Relaxed crystal structures

NiCu4P2 (P4/mmm), relaxed in r2SCAN+rVV10:
{"group": "P4/mmm", "cell": {"a": 4.991, "c": 3.426}, "sites": [["Ni", "1a", 0, 0, 0], ["Cu", "4k", 0.2574, 0.2574, 0.5], ["P", "2f", 0, 0.5, 0]]}

NiCu4P2 (Ibam), relaxed in r2SCAN+rVV10:
{"group": "Ibam", "cell": {"a": 11.181, "b": 5.59, "c": 5.296}, "sites": [["Ni", "4a", 0, 0, 0.25], ["Cu", "8f", 0.2351, 0, 0.25], ["Cu", "8j", 0.0891, 0.6565, 0], ["P", "8j", 0.1149, 0.2499, 0]]}

NiCu4P2 (Cmcm), relaxed in r2SCAN+rVV10:
{"group": "Cmcm", "cell": {"a": 3.803, "b": 24.641, "c": 3.781}, "sites": [["Ni", "4c", 0, 0.2496, 0.25], ["Cu", "4c", 0, 0.3561, 0.25], ["Cu", "4c", 0, 0.1431, 0.25], ["Cu", "4c", 0, 0.4665, 0.25], ["Cu", "4c", 0, 0.0352, 0.25], ["P", "4c", 0, 0.7986, 0.25], ["P", "4c", 0, 0.5881, 0.25]]}

NiCu4P2 (Cmcm), relaxed in r2SCAN+rVV10:
{"group": "Cmcm", "cell": {"a": 3.783, "b": 123.928, "c": 3.782}, "sites": [["Ni", "4c", 0, 0.25, 0.25], ["Ni", "4c", 0, 0.3371, 0.25], ["Ni", "4c", 0, 0.1629, 0.25], ["Ni", "4c", 0, 0.4241, 0.25], ["Ni", "4c", 0, 0.0758, 0.25], ["Cu", "4c", 0, 0.2713, 0.25], ["Cu", "4c", 0, 0.2287, 0.25], ["Cu", "4c", 0, 0.2935, 0.25], ["Cu", "4c", 0, 0.2065, 0.25], ["Cu", "4c", 0, 0.3158, 0.25], ["Cu", "4c", 0, 0.1842, 0.25], ["Cu", "4c", 0, 0.3584, 0.25], ["Cu", "4c", 0, 0.1416, 0.25], ["Cu", "4c", 0, 0.3806, 0.25], ["Cu", "4c", 0, 0.1194, 0.25], ["Cu", "4c", 0, 0.4028, 0.25], ["Cu", "4c", 0, 0.0972, 0.25], ["Cu", "4c", 0, 0.4454, 0.25], ["Cu", "4c", 0, 0.0546, 0.25], ["Cu", "4c", 0, 0.4673, 0.25], ["Cu", "4c", 0, 0.0328, 0.25], ["Cu", "4c", 0, 0.9807, 0.25], ["Cu", "4c", 0, 0.5195, 0.25], ["Cu", "4c", 0, 0.4936, 0.25], ["Cu", "4c", 0, 0.0065, 0.25], ["P", "4c", 0, 0.7596, 0.25], ["P", "4c", 0, 0.7177, 0.25], ["P", "4c", 0, 0.8048, 0.25], ["P", "4c", 0, 0.6726, 0.25], ["P", "4c", 0, 0.8467, 0.25], ["P", "4c", 0, 0.6306, 0.25], ["P", "4c", 0, 0.8919, 0.25], ["P", "4c", 0, 0.5855, 0.25], ["P", "4c", 0, 0.9338, 0.25], ["P", "4c", 0, 0.5436, 0.25]]}

NiCu4P2 (P63cm), relaxed in r2SCAN+rVV10:
{"group": "P6_3cm", "cell": {"a": 6.772, "c": 12.439}, "sites": [["Cu", "2a", 0, 0, 0.945], ["Cu", "4b", "1/3", "2/3", 0.0883], ["Cu", "6c", 0.2403, 0, 0.1132], ["Cu", "6c", 0.6298, 0, 0.2088], ["Ni", "6c", 0.3176, 0, 0.3202], ["Cu", "6c", 0.6344, 0, 0.4219], ["P", "2a", 0, 0, 0.2574], ["P", "4b", "1/3", "2/3", 0.2864], ["P", "6c", 0.6647, 0, 0.0081]]}

NiCu4P2 (R-3m), relaxed in r2SCAN+rVV10:
{"group": "R-3m", "cell": {"a": 3.889, "c": 39.771}, "sites": [["Ni", "6c", 0, 0, 0.646], ["Cu", "6c", 0, 0, 0.055], ["Cu", "6c", 0, 0, 0.7607], ["Cu", "6c", 0, 0, 0.8261], ["Cu", "6c", 0, 0, 0.4655], ["P", "6c", 0, 0, 0.7012], ["P", "6c", 0, 0, 0.1145]]}

NiCu4P2 (I4/m), relaxed in r2SCAN+rVV10:
{"group": "I4/m", "cell": {"a": 8.308, "c": 5.301}, "sites": [["Ni", "4d", 0, 0.5, 0.25], ["Cu", "16i", 0.0968, 0.1899, 0.2373], ["P", "8h", 0.1951, 0.4044, 0]]}

Ni2Cu9P4 (I4/m), no spin, relaxed in r2SCAN+rVV10:
{"group": "I4/m", "cell": {"a": 8.458, "c": 5.442}, "sites": [["Ni", "4d", 0, 0.5, 0.25], ["Cu", "16i", 0.104, 0.2034, 0.2594], ["Cu", "2a", 0, 0, 0], ["P", "8h", 0.1905, 0.4045, 0]]}

NiCu4P2 (Pbcm), relaxed in r2SCAN+rVV10:
{"group": "Pbcm", "cell": {"a": 10.905, "b": 5.678, "c": 5.353}, "sites": [["Ni", "4c", 0.0165, 0.25, 0], ["Cu", "4c", 0.4876, 0.25, 0], ["Cu", "4c", 0.2505, 0.25, 0], ["Cu", "4d", 0.8454, 0.0777, 0.25], ["Cu", "4d", 0.676, 0.4022, 0.25], ["P", "4d", 0.8885, 0.486, 0.25], ["P", "4d", 0.6316, 0.0114, 0.25]]}

Cu5P2 (Ibam), no spin, relaxed in r2SCAN+rVV10:
{"group": "Ibam", "cell": {"a": 11.186, "b": 5.738, "c": 5.336}, "sites": [["Cu", "4a", 0, 0, 0.25], ["Cu", "8f", 0.2354, 0, 0.25], ["Cu", "8j", 0.0848, 0.6579, 0], ["P", "8j", 0.1223, 0.261, 0]]}

NiCu4P2 (Cmcm), relaxed in r2SCAN+rVV10:
{"group": "Cmcm", "cell": {"a": 3.773, "b": 74.626, "c": 3.775}, "sites": [["Ni", "4c", 0, 0.2163, 0.25], ["Ni", "4c", 0, 0.25, 0.25], ["Ni", "4c", 0, 0.2837, 0.25], ["Cu", "4c", 0, 0.0331, 0.25], ["Cu", "4c", 0, 0.0696, 0.25], ["Cu", "4c", 0, 0.1068, 0.25], ["Cu", "4c", 0, 0.1437, 0.25], ["Cu", "4c", 0, 0.181, 0.25], ["Cu", "4c", 0, 0.319, 0.25], ["Cu", "4c", 0, 0.3563, 0.25], ["Cu", "4c", 0, 0.3931, 0.25], ["Cu", "4c", 0, 0.4305, 0.25], ["Cu", "4c", 0, 0.467, 0.25], ["Cu", "4c", 0, 0.5109, 0.25], ["Cu", "4c", 0, 0.9893, 0.25], ["P", "4c", 0, 0.5509, 0.25], ["P", "4c", 0, 0.6253, 0.25], ["P", "4c", 0, 0.7, 0.25], ["P", "4c", 0, 0.7669, 0.25], ["P", "4c", 0, 0.8375, 0.25], ["P", "4c", 0, 0.9119, 0.25]]}
